Relaxed structures from a DFT study of the gas-phase reaction Si(CH3)3(OCH3) + cyclo[OSiH2OSiH2OSiH2] → Si(CH3)3(OSiH2OSiH2OSiH2OCH3); second reactant: a molecular model of a siloxane ring of three Si, surface modeled: silica

They can include metastable forms and fragments. Learned potentials proposed many of the starting structures.

A free molecule (4 C, 18 H, 4 O and 4 Si atoms, singlet), relaxed in ωB97X-D3(BJ):
30
pbc="F F F"
C 1.527 -2.089 -1.378
H 1.718 -3.177 -1.373
H 1.892 -1.651 -0.436
H 2.084 -1.64 -2.214
O 0.145 -1.807 -1.555
Si -1.023 -2.688 -0.828
H -2.307 -2.184 -1.363
H -0.81 -4.128 -1.111
O -0.996 -2.526 0.8
Si -1.654 -1.701 2.046
H -2.937 -1.093 1.62
H -1.856 -2.646 3.166
O -0.647 -0.514 2.533
Si 0.878 -0.013 2.202
H 1.817 -1.152 2.345
H 1.188 1.061 3.174
O 1.001 0.534 0.681
Si 0.27 1.674 -0.282
C 1.058 1.574 -1.964
H 2.152 1.677 -1.897
H 0.68 2.379 -2.616
H 0.824 0.61 -2.439
C -1.557 1.315 -0.376
H -2.065 2.061 -1.008
H -2.023 1.345 0.622
H -1.744 0.323 -0.816
C 0.552 3.348 0.494
H 0.119 3.395 1.506
H 0.086 4.144 -0.108
H 1.628 3.57 0.576
